Relaxed structures from a DFT study of these cases:
- tetrakis(ethylmethylamido)hafnium adsorbed on a full inhibitor layer of ethanol (bound by EtOH → C2H5O* + ½ H2; 6.7 per nm²) on bare W(110)
- the reaction Hf(NEtMe)4 → C12H31HfN4* + H* (by C-H scission; Hf(NEtMe)4 = tetrakis(ethylmethylamido)hafnium) at a full inhibitor layer of ethanol (bound by EtOH → C2H5O* + ½ H2; 6.7 per nm²) on bare W(110)
- the reaction [C2H5O]* + Hf(NEtMe)4 → NEtMe* + [C2H5O]Hf(NEtMe)3 (Hf(NEtMe)4 = tetrakis(ethylmethylamido)hafnium) at a full inhibitor layer of ethanol (bound by EtOH → C2H5O* + ½ H2; 6.7 per nm²) on bare W(110)
- the reaction Hf(NEtMe)4 → Hf(NEtMe)3* + NEtMe* (Hf(NEtMe)4 = tetrakis(ethylmethylamido)hafnium) at a full inhibitor layer of ethanol (bound by EtOH → C2H5O* + ½ H2; 6.7 per nm²) on bare W(110)
- tetrakis(ethylmethylamido)hafnium adsorbed on a full inhibitor layer of ethanol (bound by EtOH → C2H5O* + ½ H2; 6.7 per nm²), less one molecule per cell, on bare W(110)
- the reaction Hf(NEtMe)4 → C12H31HfN4* + H* (by C-H scission; Hf(NEtMe)4 = tetrakis(ethylmethylamido)hafnium) at a full inhibitor layer of ethanol (bound by EtOH → C2H5O* + ½ H2; 6.7 per nm²), less one molecule per cell, on bare W(110)
- the reaction [C2H5O]* + Hf(NEtMe)4 → NEtMe* + [C2H5O]Hf(NEtMe)3 (Hf(NEtMe)4 = tetrakis(ethylmethylamido)hafnium) at a full inhibitor layer of ethanol (bound by EtOH → C2H5O* + ½ H2; 6.7 per nm²), less one molecule per cell, on bare W(110)
- the reaction Hf(NEtMe)4 → Hf(NEtMe)3* + NEtMe* (Hf(NEtMe)4 = tetrakis(ethylmethylamido)hafnium) at a full inhibitor layer of ethanol (bound by EtOH → C2H5O* + ½ H2; 6.7 per nm²), less one molecule per cell, on bare W(110)

They can include metastable forms and reference structures, such as a clean host or a free molecule. Learned potentials proposed many of the starting structures, and made any amorphous part.

A slab (C30H77HfN4O9W84), relaxed in r2SCAN+rVV10 with the first 42 atoms held:
205
Lattice="12.9382 0 0 -5.9863 11.47 0 0 0 32.5" pbc="T T F"
W 3.862 0.273 6
W 11.586 0.819 6
W 6.373 1.365 6
W 1.159 1.912 6
W 8.883 2.458 6
W 3.669 3.004 6
W -1.545 3.55 6
W 6.179 4.096 6
W 0.965 4.643 6
W 8.69 5.189 6
W 3.476 5.735 6
W -1.738 6.281 6
W 5.986 6.827 6
W 0.772 7.374 6
W 8.497 7.92 6
W 3.283 8.466 6
W -1.931 9.012 6
W 5.793 9.558 6
W 0.579 10.104 6
W -4.635 10.651 6
W 3.09 11.197 6
W 0 0 8.235
W 7.724 0.546 8.235
W 2.51 1.092 8.235
W 10.235 1.639 8.235
W 5.021 2.185 8.235
W -0.193 2.731 8.235
W 7.531 3.277 8.235
W 2.317 3.823 8.235
W 10.042 4.37 8.235
W 4.828 4.916 8.235
W -0.386 5.462 8.235
W 7.338 6.008 8.235
W 2.124 6.554 8.235
W -3.09 7.101 8.235
W 4.635 7.647 8.235
W -0.579 8.193 8.235
W 7.145 8.739 8.235
W 1.931 9.285 8.235
W -3.283 9.832 8.235
W 4.441 10.378 8.235
W -0.772 10.924 8.235
W 8.884 2.472 10.449
W 3.868 0.279 10.482
W 11.584 0.813 10.484
W 6.37 1.392 10.472
W 1.153 1.904 10.459
W 3.682 3.024 10.508
W -1.547 3.543 10.48
W 6.182 4.116 10.493
W 0.952 4.639 10.463
W 8.697 5.203 10.483
W 3.489 5.757 10.481
W -1.732 6.296 10.464
W 5.983 6.823 10.491
W 0.762 7.371 10.466
W 8.502 7.915 10.486
W 3.284 8.462 10.454
W -1.928 9.01 10.481
W 5.778 9.527 10.519
W 0.568 10.094 10.456
W -4.64 10.64 10.464
W 3.087 11.196 10.464
W 7.718 0.579 12.523
W 10.066 4.378 12.54
W 0.081 0.043 12.641
W 2.437 1.02 12.604
W 2.337 3.79 12.602
W 2.145 6.528 12.562
W 7.124 8.701 12.64
W 1.909 9.343 12.636
W -3.162 9.847 12.641
W 4.306 10.374 12.642
W 10.239 1.644 12.694
W 5.123 2.223 12.736
W -0.271 2.687 12.656
W 7.505 3.278 12.684
W -0.343 5.427 12.69
W 7.378 6.059 12.672
W -3.057 7.118 12.704
W -0.509 8.128 12.656
W -0.798 10.96 12.666
W 4.819 4.916 12.799
W 4.635 7.684 12.881
H 3.011 5.203 13.658
O 2.777 2.365 14.157
O 6.897 10.104 14.235
O 10.395 0.215 14.287
O 5.201 0.815 14.334
O 7.583 4.663 14.274
O -3.224 8.537 14.319
O 0.832 8.646 14.322
O -0.178 4.084 14.352
H 1.771 6.817 14.725
O 4.6 7.966 14.785
H 7.107 1.17 15.041
H 10.986 3.392 15.123
C 4.823 4.52 15.061
H 2.579 11.219 15.11
H 1.175 1.555 15.153
H 9.407 4.562 15.219
C 1.477 7.773 15.237
H -1.348 8.723 15.181
H -4.375 10.859 15.173
H 4.975 3.451 15.26
H 5.775 4.979 15.313
C 6.1 0.933 15.435
C 2.072 2.138 15.39
C -1.144 4.079 15.411
C 8.375 4.851 15.44
C -5.291 10.316 15.439
C 3.612 11.417 15.438
H -1.563 5.089 15.471
C -2.403 8.792 15.461
H 2.405 8.248 15.562
H 2.784 4.583 15.742
H 8.385 5.922 15.664
H 0.393 10.29 15.654
H 1.733 3.105 15.754
H 6.313 8.388 15.81
H 7.95 9.344 15.831
H -2.579 9.827 15.773
H 9.405 2.018 15.884
H 3.608 6.1 15.852
H 5.752 6.732 15.947
C 5.419 7.775 15.916
H 3.981 10.486 15.875
H 3.336 0.509 15.961
H 12.439 0.531 15.982
H 5.793 1.802 16.028
C 3.746 5.027 16.016
H -0.271 6.825 16.057
H 7.685 3.012 16.314
H -2.551 6.81 16.288
C 0.142 11.15 16.275
C 9.652 1.096 16.412
C 2.952 1.436 16.386
C 0.598 7.39 16.399
C 6.83 11.087 16.442
C 7.841 4.048 16.605
C -2.748 7.844 16.58
H 3.797 2.067 16.664
H -0.219 2.66 16.77
C -0.586 3.686 16.758
H -3.802 7.93 16.835
H 5.977 10.505 16.79
H -0.822 10.974 16.757
H 10.639 1.207 16.859
H 6.878 4.432 16.944
H 0.259 8.276 16.939
H 0.22 4.355 17.058
H 1.169 6.766 17.089
H 0.895 11.248 17.061
H 8.925 0.954 17.216
C 4.681 8.118 17.196
H 4.324 9.149 17.198
H 2.384 1.204 17.291
H 3.822 7.463 17.334
H -5.494 11.348 17.307
H 8.542 4.077 17.442
H 7.305 6.633 17.43
H -1.387 3.765 17.499
N 3.964 4.765 17.464
H -2.159 8.069 17.472
H 2.299 3.445 17.706
H 1.926 5.145 18.021
C 2.709 4.377 18.106
H 5.34 7.99 18.058
H 8.697 6.381 18.488
C 7.659 6.746 18.455
H 5.537 1.128 18.554
H 7.695 7.828 18.662
H 4.139 2.15 18.841
H 7.733 1.909 19.138
Hf 5.179 4.838 19.14
H 2.829 6.76 19.105
H 2.832 4.213 19.19
C 5.084 1.819 19.284
N 6.817 6.031 19.376
N 5.941 2.979 19.463
C 7.29 2.627 19.849
H 7.922 3.516 19.859
C 2.905 7.155 20.119
H 3.769 7.822 20.151
H 4.093 0.212 20.34
H 2.007 7.748 20.305
C 4.761 1.048 20.564
H 7.348 2.167 20.846
H 8.379 6.098 20.772
C 7.281 6.19 20.755
H 7.186 8.363 20.82
N 4.201 5.2 20.93
H 5.657 0.638 21.031
C 3.041 6.046 21.147
H 2.112 5.446 21.171
H 4.263 1.697 21.287
H 6.904 5.363 21.365
C 6.859 7.502 21.406
H 5.772 7.534 21.492
H 5.349 3.781 21.978
C 4.511 4.46 22.138
H 3.117 6.505 22.145
H 7.289 7.597 22.406
H 3.657 3.852 22.48
H 4.772 5.139 22.967

A slab (C30H77HfN4O9W84), relaxed in r2SCAN+rVV10 with the first 42 atoms held:
205
Lattice="12.9382 0 0 -5.9863 11.47 0 0 0 32.5" pbc="T T F"
W 3.862 0.273 6
W 11.586 0.819 6
W 6.373 1.365 6
W 1.159 1.912 6
W 8.883 2.458 6
W 3.669 3.004 6
W -1.545 3.55 6
W 6.179 4.096 6
W 0.965 4.643 6
W 8.69 5.189 6
W 3.476 5.735 6
W -1.738 6.281 6
W 5.986 6.827 6
W 0.772 7.374 6
W 8.497 7.92 6
W 3.283 8.466 6
W -1.931 9.012 6
W 5.793 9.558 6
W 0.579 10.104 6
W -4.635 10.651 6
W 3.09 11.197 6
W 0 0 8.235
W 7.724 0.546 8.235
W 2.51 1.092 8.235
W 10.235 1.639 8.235
W 5.021 2.185 8.235
W -0.193 2.731 8.235
W 7.531 3.277 8.235
W 2.317 3.823 8.235
W 10.042 4.37 8.235
W 4.828 4.916 8.235
W -0.386 5.462 8.235
W 7.338 6.008 8.235
W 2.124 6.554 8.235
W -3.09 7.101 8.235
W 4.635 7.647 8.235
W -0.579 8.193 8.235
W 7.145 8.739 8.235
W 1.931 9.285 8.235
W -3.283 9.832 8.235
W 4.441 10.378 8.235
W -0.772 10.924 8.235
W 3.867 0.273 10.48
W 11.569 0.805 10.497
W 6.372 1.373 10.45
W 1.165 1.911 10.467
W 8.893 2.476 10.455
W 3.687 3.022 10.495
W -1.541 3.546 10.472
W 6.192 4.112 10.462
W 0.953 4.638 10.477
W 8.704 5.206 10.474
W 3.472 5.74 10.471
W -1.738 6.284 10.463
W 5.978 6.826 10.474
W 0.763 7.366 10.469
W 8.5 7.926 10.479
W 3.295 8.469 10.489
W -1.933 9.009 10.485
W 5.783 9.551 10.531
W 0.58 10.085 10.465
W -4.642 10.655 10.472
W 3.095 11.193 10.466
W 7.737 0.547 12.514
W 0.074 0.062 12.645
W 2.421 1.049 12.648
W 5.116 2.225 12.642
W -0.305 2.713 12.642
W 7.499 3.215 12.619
W 9.992 4.415 12.613
W 7.356 6.09 12.617
W 2.169 6.455 12.599
W -0.519 8.137 12.646
W 7.126 8.715 12.631
W -3.178 9.87 12.643
W 10.255 1.621 12.696
W 2.358 3.804 12.652
W -0.431 5.452 12.677
W -3.069 7.17 12.696
W 4.572 7.634 12.716
W 1.882 9.306 12.662
W -0.8 10.98 12.67
W 4.887 4.918 12.801
W 4.283 10.379 12.83
H 2.028 5.173 13.935
O 8.277 4.613 14.032
O 6.895 10.145 14.224
O 5.015 0.897 14.283
O 2.606 2.403 14.253
O -0.256 4.066 14.315
O -3.195 8.475 14.337
O 10.308 0.36 14.425
O 0.728 8.729 14.352
O 4.182 8.906 14.401
C 4.913 4.589 15.02
H 6.788 1.559 15.055
H 10.795 3.779 15.081
H -4.257 10.582 15.127
H 8.575 1.148 15.173
H 0.982 1.642 15.247
H 4.098 3.876 15.187
H 0.66 6.833 15.176
H -1.475 7.828 15.232
H 5.822 4.07 15.335
H 2.212 7.663 15.3
C 5.818 1.186 15.421
C -1.103 3.861 15.437
C 8.322 4.996 15.428
C 1.128 7.802 15.378
C -2.264 8.564 15.42
H -1.796 9.553 15.406
C -5.231 10.159 15.412
C 9.315 0.395 15.461
C 1.856 2.269 15.462
H 9.222 5.609 15.54
H 3.92 6.42 15.512
H 2.814 10.9 15.497
H 7.45 5.631 15.607
H 5.739 8.429 15.649
H 1.483 3.259 15.73
C 4.856 9.073 15.658
H 7.864 9.117 15.69
H 5.189 10.1 15.684
H 0.388 10.619 15.677
H -0.849 2.887 15.873
H 5.343 2.01 15.955
C 4.699 5.782 15.953
H -1.245 5.922 16.024
H 5.609 6.391 15.976
H 12.63 0.384 16.235
H 9.196 3.181 16.185
H 3.056 0.683 16.293
H 7.429 3.224 16.263
C 0.015 11.442 16.288
C 8.335 3.82 16.365
C -0.963 4.962 16.461
C 2.699 1.679 16.567
C 7.14 10.946 16.578
H 10.52 1.645 16.744
H 2.689 4.238 16.735
H -3.591 7.421 16.666
C 9.895 0.754 16.814
H 3.563 2.309 16.777
H 0.064 5.035 16.825
C -2.925 8.28 16.754
C 0.753 8.277 16.767
H -0.306 8.499 16.843
H -0.923 11.136 16.757
H 3.604 7.795 16.904
C 4.02 8.797 16.884
H 3.216 9.521 16.997
H 6.725 0.178 17.081
H 2.261 5.906 17.082
H -3.505 9.126 17.122
H 1.299 9.17 17.061
H 6.436 10.373 17.179
H -4.975 11.233 17.234
H 4.508 11.422 17.238
H -1.619 4.763 17.314
N 4.318 5.45 17.331
H 8.374 4.184 17.396
C 2.914 5.076 17.393
H 9.079 0.97 17.509
H 2.109 1.611 17.484
H 0.983 7.491 17.49
H -2.174 8.041 17.51
H 7.25 6.493 17.725
H 4.673 8.881 17.759
H 5.515 2.843 17.875
H 7.272 8.243 17.893
H 2.615 4.78 18.408
H 7.041 2.207 18.481
C 7.359 7.306 18.46
C 6.081 2.654 18.792
H 8.388 7.244 18.849
H 2.89 7.285 18.939
H 5.189 0.703 19.119
Hf 5.151 5.58 19.199
N 6.326 3.931 19.441
N 6.378 7.168 19.512
H 7.205 9.861 19.562
C 5.313 1.65 19.65
H 4.321 2.038 19.892
H 8.35 3.538 19.918
H 5.466 9.762 19.862
C 2.761 7.562 19.99
H 1.854 8.166 20.047
H 3.607 8.189 20.278
C 6.45 9.547 20.286
C 7.416 3.878 20.395
H 5.832 1.441 20.588
H 1.744 5.774 20.643
C 6.585 8.065 20.63
H 7.601 4.87 20.817
N 3.832 5.485 20.77
C 2.665 6.337 20.883
H 7.587 7.897 21.061
H 7.219 3.197 21.235
H 6.578 10.16 21.181
H 5.862 7.804 21.409
H 2.952 3.806 21.728
H 4.722 3.837 21.721
C 3.833 4.464 21.8
H 2.548 6.664 21.929
H 3.817 4.911 22.805

A slab (C18H45O9W84), relaxed in r2SCAN+rVV10 with the first 42 atoms held:
156
Lattice="12.9382 0 0 -5.9863 11.47 0 0 0 25" pbc="T T F"
W 3.862 0.273 6
W 11.586 0.819 6
W 6.373 1.365 6
W 1.159 1.912 6
W 8.883 2.458 6
W 3.669 3.004 6
W -1.545 3.55 6
W 6.179 4.096 6
W 0.965 4.643 6
W 8.69 5.189 6
W 3.476 5.735 6
W -1.738 6.281 6
W 5.986 6.827 6
W 0.772 7.374 6
W 8.497 7.92 6
W 3.283 8.466 6
W -1.931 9.012 6
W 5.793 9.558 6
W 0.579 10.104 6
W -4.635 10.651 6
W 3.09 11.197 6
W 0 0 8.235
W 7.724 0.546 8.235
W 2.51 1.092 8.235
W 10.235 1.639 8.235
W 5.021 2.185 8.235
W -0.193 2.731 8.235
W 7.531 3.277 8.235
W 2.317 3.823 8.235
W 10.042 4.37 8.235
W 4.828 4.916 8.235
W -0.386 5.462 8.235
W 7.338 6.008 8.235
W 2.124 6.554 8.235
W -3.09 7.101 8.235
W 4.635 7.647 8.235
W -0.579 8.193 8.235
W 7.145 8.739 8.235
W 1.931 9.285 8.235
W -3.283 9.832 8.235
W 4.441 10.378 8.235
W -0.772 10.924 8.235
W 5.998 6.841 10.442
W 3.872 0.282 10.488
W 11.566 0.804 10.51
W 6.362 1.379 10.47
W 1.156 1.908 10.46
W 8.889 2.48 10.466
W 3.672 3.015 10.488
W -1.543 3.545 10.483
W 6.183 4.098 10.474
W 0.954 4.64 10.465
W 8.712 5.204 10.485
W 3.487 5.746 10.453
W -1.736 6.282 10.471
W 0.763 7.362 10.469
W 8.508 7.923 10.485
W 3.293 8.48 10.482
W -1.931 9.009 10.482
W 5.782 9.548 10.532
W 0.579 10.089 10.462
W -4.644 10.65 10.466
W 3.095 11.2 10.476
W 7.723 0.571 12.526
W 0.082 0.058 12.643
W 2.419 1.024 12.625
W 7.463 3.23 12.649
W 2.401 3.84 12.596
W 10.003 4.416 12.636
W 4.872 4.977 12.595
W 7.344 6.079 12.627
W 2.151 6.465 12.558
W -0.523 8.13 12.643
W 7.137 8.705 12.627
W 1.911 9.351 12.638
W 10.241 1.626 12.708
W -0.266 2.708 12.652
W -0.381 5.432 12.692
W -3.04 7.169 12.711
W 4.606 7.647 12.713
W -3.167 9.868 12.651
W -0.798 10.962 12.672
W 5.077 2.227 12.786
W 4.313 10.353 12.85
O 3.065 2.407 14.072
O 8.254 4.623 14.055
O 6.854 10.129 14.217
O 5.192 0.785 14.347
O -0.11 4.069 14.33
O -3.245 8.537 14.349
O 0.808 8.599 14.31
O 10.362 0.301 14.404
O 4.322 8.684 14.468
H 2.126 7.061 14.819
H 7.089 1.162 15.05
H -4.348 10.704 15.138
H 0.411 6.802 15.225
C 1.2 7.558 15.201
H -1.368 8.809 15.182
H 2.533 11.37 15.231
H 1.494 2.672 15.334
H -1.942 4.148 15.275
C 6.08 0.951 15.441
C 2.582 2.667 15.412
H 5.092 6.25 15.414
C -5.336 10.327 15.428
C -0.911 3.818 15.482
C 8.195 4.968 15.463
H 8.048 6.052 15.505
C -2.415 8.714 15.496
C 9.534 0.169 15.554
H -0.958 2.735 15.632
H 6.058 8.498 15.561
H 9.293 2.285 15.734
H 2.917 3.68 15.671
H 6.155 4.319 15.657
C 4.984 8.373 15.696
H 0.337 10.329 15.734
H -0.159 0.794 15.838
H 9.174 4.744 15.896
H 7.741 9.352 15.906
H 5.776 1.853 15.978
H -2.342 6.626 15.963
H -2.69 9.665 15.967
H 2.911 0.643 16.05
H 3.92 10.796 16.142
C 7.104 4.231 16.19
C 4.723 6.957 16.162
H 7.35 3.176 16.287
H 3.666 6.757 16.325
C 0.084 11.207 16.329
C 6.923 11.307 16.35
C 9.54 1.435 16.376
C 3.026 1.655 16.439
C -2.586 7.567 16.464
H 4.647 9.085 16.457
H -0.385 5.585 16.62
C 1.466 8.095 16.59
H 2.247 8.856 16.573
H 4.058 1.796 16.746
C -0.357 4.5 16.715
H 5.945 10.95 16.668
H 10.52 1.61 16.822
H -3.613 7.509 16.832
H -0.898 11.057 16.782
H 0.675 4.197 16.902
H 0.557 8.536 17.003
H 5.258 6.787 17.101
H 0.822 11.31 17.13
H 8.802 1.371 17.18
H 6.989 4.655 17.191
H -5.396 11.46 17.237
H 2.392 1.762 17.323
H 1.777 7.282 17.251
H -1.918 7.69 17.321
H -0.96 4.224 17.586

A slab (C18H45O9W84), relaxed in r2SCAN+rVV10 with the first 42 atoms held:
156
Lattice="12.9382 0 0 -5.9863 11.47 0 0 0 25" pbc="T T F"
W 3.862 0.273 6
W 11.586 0.819 6
W 6.373 1.365 6
W 1.159 1.912 6
W 8.883 2.458 6
W 3.669 3.004 6
W -1.545 3.55 6
W 6.179 4.096 6
W 0.965 4.643 6
W 8.69 5.189 6
W 3.476 5.735 6
W -1.738 6.281 6
W 5.986 6.827 6
W 0.772 7.374 6
W 8.497 7.92 6
W 3.283 8.466 6
W -1.931 9.012 6
W 5.793 9.558 6
W 0.579 10.104 6
W -4.635 10.651 6
W 3.09 11.197 6
W 0 0 8.235
W 7.724 0.546 8.235
W 2.51 1.092 8.235
W 10.235 1.639 8.235
W 5.021 2.185 8.235
W -0.193 2.731 8.235
W 7.531 3.277 8.235
W 2.317 3.823 8.235
W 10.042 4.37 8.235
W 4.828 4.916 8.235
W -0.386 5.462 8.235
W 7.338 6.008 8.235
W 2.124 6.554 8.235
W -3.09 7.101 8.235
W 4.635 7.647 8.235
W -0.579 8.193 8.235
W 7.145 8.739 8.235
W 1.931 9.285 8.235
W -3.283 9.832 8.235
W 4.441 10.378 8.235
W -0.772 10.924 8.235
W 3.86 0.267 10.507
W 11.577 0.802 10.489
W 6.376 1.38 10.464
W 1.162 1.906 10.487
W 8.887 2.465 10.45
W 3.662 3 10.488
W -1.545 3.541 10.481
W 6.186 4.108 10.459
W 0.958 4.635 10.48
W 8.699 5.201 10.475
W 3.483 5.755 10.469
W -1.727 6.298 10.467
W 5.991 6.84 10.457
W 0.765 7.368 10.481
W 8.504 7.912 10.474
W 3.287 8.475 10.472
W -1.933 9.011 10.49
W 5.769 9.525 10.508
W 0.57 10.088 10.461
W -4.638 10.649 10.476
W 3.094 11.189 10.468
W 7.724 0.578 12.511
W 10.049 4.392 12.534
W 0.06 0.046 12.633
W 4.815 4.885 12.561
W 2.115 6.465 12.572
W 7.078 8.658 12.592
W 2.407 1.032 12.694
W 10.236 1.65 12.709
W 5.132 2.22 12.663
W -0.297 2.69 12.658
W 7.506 3.293 12.689
W 2.405 3.809 12.683
W -0.344 5.461 12.711
W 7.348 6.051 12.661
W -3.094 7.126 12.693
W -0.539 8.142 12.659
W 1.907 9.354 12.65
W -3.246 9.859 12.667
W 4.33 10.361 12.735
W -0.815 10.957 12.677
W 4.555 7.593 12.859
O 6.221 10.059 13.985
O 4.965 0.897 14.28
O 2.536 2.448 14.285
O -0.238 4.035 14.316
O 7.483 4.698 14.334
O -3.297 8.521 14.349
O 0.634 8.923 14.294
O 10.188 0.296 14.351
O 4.293 7.428 14.776
H 9.291 5.407 15.044
H 10.809 3.718 15.071
H 2.368 11.189 15.084
H 5.187 5.613 15.204
H 0.824 1.979 15.304
H 2.157 8.022 15.342
H -1.852 9.673 15.279
H 6.649 0.47 15.378
C -1.101 3.873 15.438
C 8.396 4.873 15.413
C 6.293 9.763 15.41
C 9.34 0.034 15.463
C 5.663 0.928 15.525
C 1.827 2.361 15.525
H 6.555 2.888 15.486
H 0.578 7.241 15.497
H -1.715 7.931 15.528
C 1.086 8.211 15.462
C -2.431 8.758 15.464
H 7.033 8.964 15.531
H 2.695 5.479 15.632
C 4.626 6.422 15.705
H 5.318 9.361 15.687
H 8.767 2.051 15.802
H 8.715 3.887 15.758
H -1.336 5.962 15.849
H 1.728 3.372 15.93
H -5.253 11.297 15.876
H 11.985 0.337 15.982
H 2.775 0.498 16.009
H -0.817 2.949 15.954
H 4.873 2.884 15.974
H 3.763 10.641 16.002
C 5.812 2.335 16.06
H 5.104 0.291 16.221
H 7.472 6.638 16.213
C 6.688 10.987 16.183
C 9.211 1.232 16.367
C -1.019 5.056 16.372
C 3.397 5.853 16.386
C 2.521 1.44 16.503
C 7.77 5.644 16.55
H 5.3 6.861 16.452
H 0.002 5.2 16.734
C -3.226 8.884 16.744
C 0.832 9.011 16.72
H -3.911 9.73 16.689
H 1.344 9.974 16.682
H 10.181 1.553 16.751
H 3.432 1.875 16.906
H 6.891 5.124 16.934
H -3.801 7.979 16.936
H -0.231 9.197 16.874
H 3.684 5.021 17.035
H 2.893 6.607 16.994
H 6.119 2.31 17.11
H 8.559 0.999 17.213
H -1.676 4.903 17.232
H 1.849 1.224 17.338
H 6.705 10.768 17.254
H 8.494 5.749 17.362
H 1.209 8.458 17.585
H -2.552 9.048 17.589

A slab (C30H77HfN4O9W84), relaxed in r2SCAN+rVV10 with the first 42 atoms held:
205
Lattice="12.9382 0 0 -5.9863 11.47 0 0 0 32.5" pbc="T T F"
W 3.862 0.273 6
W 11.586 0.819 6
W 6.373 1.365 6
W 1.159 1.912 6
W 8.883 2.458 6
W 3.669 3.004 6
W -1.545 3.55 6
W 6.179 4.096 6
W 0.965 4.643 6
W 8.69 5.189 6
W 3.476 5.735 6
W -1.738 6.281 6
W 5.986 6.827 6
W 0.772 7.374 6
W 8.497 7.92 6
W 3.283 8.466 6
W -1.931 9.012 6
W 5.793 9.558 6
W 0.579 10.104 6
W -4.635 10.651 6
W 3.09 11.197 6
W 0 0 8.235
W 7.724 0.546 8.235
W 2.51 1.092 8.235
W 10.235 1.639 8.235
W 5.021 2.185 8.235
W -0.193 2.731 8.235
W 7.531 3.277 8.235
W 2.317 3.823 8.235
W 10.042 4.37 8.235
W 4.828 4.916 8.235
W -0.386 5.462 8.235
W 7.338 6.008 8.235
W 2.124 6.554 8.235
W -3.09 7.101 8.235
W 4.635 7.647 8.235
W -0.579 8.193 8.235
W 7.145 8.739 8.235
W 1.931 9.285 8.235
W -3.283 9.832 8.235
W 4.441 10.378 8.235
W -0.772 10.924 8.235
W 8.889 2.466 10.45
W 3.859 0.258 10.483
W 11.579 0.81 10.478
W 6.377 1.382 10.461
W 1.169 1.921 10.483
W 3.673 3.008 10.519
W -1.542 3.547 10.472
W 6.191 4.107 10.463
W 0.966 4.637 10.487
W 8.693 5.196 10.471
W 3.488 5.741 10.479
W -1.728 6.294 10.466
W 5.982 6.828 10.479
W 0.761 7.377 10.47
W 8.5 7.908 10.469
W 3.289 8.469 10.475
W -1.931 9 10.482
W 5.765 9.53 10.519
W 0.578 10.089 10.457
W -4.641 10.641 10.457
W 3.097 11.192 10.476
W 7.719 0.59 12.517
W 10.039 4.383 12.54
W 2.131 6.522 12.535
W 0.05 0.053 12.605
W 5.154 2.178 12.648
W -0.276 2.707 12.63
W 7.103 8.681 12.589
W -0.834 10.932 12.638
W 2.413 0.981 12.656
W 10.256 1.678 12.7
W 7.501 3.298 12.698
W 4.75 4.933 12.665
W -0.356 5.468 12.676
W 7.321 6.037 12.661
W -3.096 7.1 12.682
W -0.54 8.151 12.671
W 1.905 9.374 12.669
W -3.238 9.819 12.657
W 2.43 3.749 12.818
W 4.295 10.399 12.752
W 4.602 7.668 12.855
O 6.454 10.126 14.075
O 4.901 0.82 14.291
O 2.436 2.235 14.325
O -0.095 4.078 14.32
O 0.664 8.973 14.349
O 10.225 0.362 14.364
O 7.321 4.695 14.392
O -3.38 8.461 14.365
N 3.584 4.717 14.518
H 2.641 6.646 14.46
O 4.666 7.842 14.822
H 8.278 0.409 15.04
H 10.947 3.754 15.028
C 2.705 5.722 15.093
H 0.421 11.167 15.103
H 0.713 1.611 15.223
H 9.215 4.577 15.211
H 4.152 2.862 15.309
H 1.71 5.337 15.332
H -1.565 8.146 15.294
H -4.857 10.419 15.27
C 9.303 0.327 15.437
C 5.615 0.376 15.436
C -0.979 3.931 15.424
C 8.246 5.055 15.414
H 8.422 6.135 15.363
C 7.049 10.075 15.381
C 1.697 2.015 15.504
C 4.296 3.915 15.537
H 5.371 4.111 15.478
H 6.528 7.279 15.512
C 1.121 8.348 15.549
H 2.214 8.286 15.508
C -2.517 8.662 15.478
H 6.805 2.144 15.636
H 0.714 7.332 15.593
H -2.282 9.73 15.552
H 5.287 6.082 15.666
H 7.083 9.03 15.686
H -1.243 6.028 15.754
C 5.461 7.156 15.75
H 2.686 0.158 15.856
H 9.37 2.412 15.913
H 3.384 10.813 15.922
H -0.706 3.019 15.968
H 1.512 2.985 15.994
H 3.119 6.222 15.977
H -1.062 11.248 16.042
H 12.271 0.478 16.087
C 6.218 1.475 16.27
C -0.969 5.14 16.331
C 2.42 1.052 16.423
C 9.571 1.46 16.408
C 6.308 10.903 16.394
H 5.281 10.562 16.51
H 10.608 1.456 16.74
H -3.335 7.099 16.73
H 3.351 1.472 16.812
H 5.465 2.058 16.795
C 7.754 4.675 16.799
H 0.016 5.312 16.782
C -3.139 8.171 16.771
C 0.732 9.113 16.801
H 1.214 10.091 16.838
H 7.624 3.598 16.895
H -0.346 9.254 16.88
H 6.873 1.031 17.022
H 2.763 4.054 17.011
C 3.877 4.152 16.998
H 6.803 5.164 17.024
H -4.08 8.686 16.98
H -1.699 5.009 17.137
C 5.167 7.627 17.167
H 1.784 0.768 17.265
H 8.93 1.377 17.289
H 5.474 8.66 17.32
H 4.167 5.136 17.381
H 4.092 7.573 17.369
H 6.814 10.818 17.362
H 8.486 4.997 17.547
H 4.363 3.383 17.614
H -2.454 8.357 17.605
H 1.065 8.542 17.673
H 5.696 7.006 17.9
H -0.284 1.647 18.139
H -0.005 3.383 18.109
C -0.082 2.514 18.78
H 6.352 3.297 18.968
H 2.35 7.466 19.098
H 4.347 1.758 19.24
Hf 2.446 3.813 19.176
H -0.017 6.861 19.204
H -0.955 2.686 19.421
H 6.779 1.663 19.487
N 1.152 2.342 19.531
H -0.463 5.184 19.457
H 3.563 6.266 19.54
N 1.574 5.559 19.595
H 0.992 0.263 19.677
C 6.262 2.577 19.785
C 0.198 5.975 19.818
C 2.55 6.625 19.772
C 4.8 2.28 20.101
C 1.209 1.128 20.323
N 3.998 3.461 20.403
H 2.233 1.007 20.686
H 6.777 2.985 20.655
H 2.582 7.005 20.8
H 4.741 1.567 20.938
H 12.15 1.19 21.184
C -0.124 6.264 21.28
H -1.174 6.543 21.386
C 0.251 1.128 21.51
H 5.381 4.646 21.502
C 4.406 4.155 21.607
H 0.476 7.085 21.675
H 3.672 4.922 21.862
H 0.061 5.378 21.892
H 0.363 0.209 22.088
H 0.458 1.978 22.164
H 4.473 3.459 22.456
